Relaxed structures: In0.25Ga0.75As0.75Sb0.25/Al0.375Ga0.625As0.5Sb0.5 on InP(001)

Each layer is strained to the substrate's lattice, and an alloy is one quasirandom cell.

A superlattice of the two layers (Al11As29Ga33In4Sb19), relaxed in r2SCAN:
96
Lattice="8.3226 0 0 0 8.3226 0 0 0 35.2729" pbc="T T T"
Ga 4.273 8.225 0.595
Ga 4.151 4.251 0.664
Ga 0.008 4.178 0.777
Ga 8.191 8.303 0.804
As 2.117 4.199 2.129
As 6.201 4.192 2.079
Sb 2.152 8.292 2.129
As 6.147 8.285 2.178
Ga 6.121 2.123 3.455
Ga 2.204 2.178 3.546
Ga 2.176 6.149 3.649
Ga 6.144 6.189 3.555
Sb 8.295 2.052 4.927
As 4.192 2.204 4.982
As 4.19 6.098 5.071
Sb 8.289 6.281 5.074
In 4.238 0.025 6.454
Ga 8.21 0.064 6.6
Ga 4.189 4.106 6.57
In 0.004 4.105 6.747
Sb 2.01 0.083 8.097
As 6.286 0.106 8.105
As 2.226 4.057 8.121
As 6.117 4.06 8.112
Ga 6.226 2.102 9.581
In 6.233 6.231 9.57
Ga 2.108 2.156 9.67
In 2.1 6.151 9.683
As 4.196 2.095 11.023
As 8.298 2.137 11.019
As 4.204 6.228 11.2
As 8.29 6.197 11.195
Ga 4.236 0.046 12.414
Ga 8.242 0.043 12.419
Ga 4.197 4.119 12.494
Ga 8.296 4.124 12.551
As 6.22 0.034 13.848
Sb 2.095 0.032 13.901
As 2.122 4.13 13.886
As 6.213 4.131 13.924
Ga 6.162 6.267 15.221
Ga 6.176 2.058 15.297
Ga 2.182 6.14 15.32
Ga 2.171 2.184 15.393
As 4.204 6.244 16.734
As 4.203 2.085 16.784
Sb 8.305 2.094 16.848
Sb 8.301 6.247 16.752
Al 4.267 4.178 18.126
Ga 4.168 8.315 18.16
Ga 8.199 4.21 18.351
Al 0.003 8.293 18.394
Sb 2.127 4.188 19.705
As 6.158 4.193 19.709
As 2.149 8.287 19.657
As 6.179 8.301 19.656
Al 6.193 2.073 21.004
Al 2.113 1.943 21.111
Al 6.125 6.264 21.094
Ga 2.199 6.356 21.205
Sb 8.282 2.029 22.616
As 4.203 6.296 22.64
Sb 8.298 6.29 22.624
Sb 4.19 2.055 22.693
Ga 4.164 4.295 24.079
Al 0.008 4.158 24.155
Ga 4.259 8.216 24.193
Ga 8.206 8.32 24.274
Sb 2.121 4.203 25.713
Sb 6.21 4.193 25.699
Sb 2.1 8.293 25.703
As 6.204 8.283 25.705
Ga 6.137 1.971 27.126
Ga 2.203 2.077 27.232
Ga 6.234 6.344 27.228
Ga 2.079 6.258 27.335
Sb 8.299 2.053 28.643
As 4.204 2.042 28.658
As 4.192 6.279 28.657
As 8.284 6.292 28.653
Al 4.262 4.167 29.966
Ga 8.211 4.277 30.047
Ga 4.168 8.312 30.088
Al 8.313 8.213 30.186
Sb 2.089 4.186 31.484
As 6.206 4.197 31.47
As 2.105 8.265 31.512
As 6.213 8.289 31.523
Al 6.247 2.102 32.808
Al 2.058 1.958 32.916
Al 6.135 6.222 32.916
Ga 2.187 6.316 33.037
Sb 4.188 2.088 34.424
As 4.203 6.23 34.442
Sb 8.279 2.063 34.494
Sb 8.294 6.255 34.466
